Relaxed crystal structures

ZrCuSi2 (P4/nmm), relaxed in r2SCAN:
{"group": "P4/nmm", "origin": 2, "cell": {"a": 3.686, "c": 9.11}, "sites": [["Zr", "2c", 0.25, 0.25, 0.2348], ["Cu", "2b", 0.75, 0.25, 0.5], ["Si", "2a", 0.75, 0.25, 0], ["Si", "2c", 0.25, 0.25, 0.6658]]}

ZrTiSi2 (Pmc21), relaxed in r2SCAN:
{"group": "Pmc2_1", "cell": {"a": 3.715, "b": 5.17, "c": 6.795}, "sites": [["Zr", "2a", 0, 0.8777, 0.179], ["Ti", "2b", 0.5, 0.6256, 0.8275], ["Si", "2a", 0, 0.3956, 0.0475], ["Si", "2b", 0.5, 0.1167, 0.9615]]}

ZrNbC2 (R-3m), relaxed in r2SCAN:
{"group": "R-3m", "cell": {"a": 3.24, "c": 15.938}, "sites": [["Zr", "3a", 0, 0, 0], ["Nb", "3b", 0, 0, 0.5], ["C", "6c", 0, 0, 0.2461]]}

ZrTiB2 (Pmn21), relaxed in r2SCAN:
{"group": "Pmn2_1", "cell": {"a": 3.155, "b": 6.372, "c": 4.823}, "sites": [["Zr", "2a", 0, 0.9199, 0.123], ["Ti", "2a", 0, 0.4342, 0.3715], ["B", "2a", 0, 0.7659, 0.6006], ["B", "2a", 0, 0.2914, 0.9172]]}

ZrTiC2 (Fd-3m), relaxed in r2SCAN:
{"group": "Fd-3m", "origin": 2, "cell": {"a": 9.061}, "sites": [["Zr", "16c", 0, 0, 0], ["Ti", "16d", 0.5, 0.5, 0.5], ["C", "32e", 0.2552, 0.2552, 0.2552]]}

ScZrSi2 (P21/m), relaxed in r2SCAN:
{"group": "P2_1/m", "cell": {"a": 7.735, "b": 3.717, "c": 5.324, "beta": 111.41}, "sites": [["Zr", "2e", 0.3208, 0.25, 0.2811], ["Sc", "2e", 0.8209, 0.25, 0.2838], ["Si", "2e", 0.9611, 0.25, 0.8398], ["Si", "2e", 0.4583, 0.25, 0.8383]]}

ScZrSi2 (Pmn21), relaxed in r2SCAN:
{"group": "Pmn2_1", "cell": {"a": 3.7, "b": 7.259, "c": 5.313}, "sites": [["Zr", "2a", 0, 0.9346, 0.125], ["Sc", "2a", 0, 0.4281, 0.3807], ["Si", "2a", 0, 0.7884, 0.6432], ["Si", "2a", 0, 0.2899, 0.8675]]}

ScZrSi2 (Pmmn), relaxed in r2SCAN:
{"group": "Pmmn", "origin": 2, "cell": {"a": 3.863, "b": 3.722, "c": 9.919}, "sites": [["Zr", "2a", 0.25, 0.25, 0.892], ["Si", "2a", 0.25, 0.25, 0.17], ["Sc", "2b", 0.25, 0.75, 0.6098], ["Si", "2b", 0.25, 0.75, 0.3308]]}
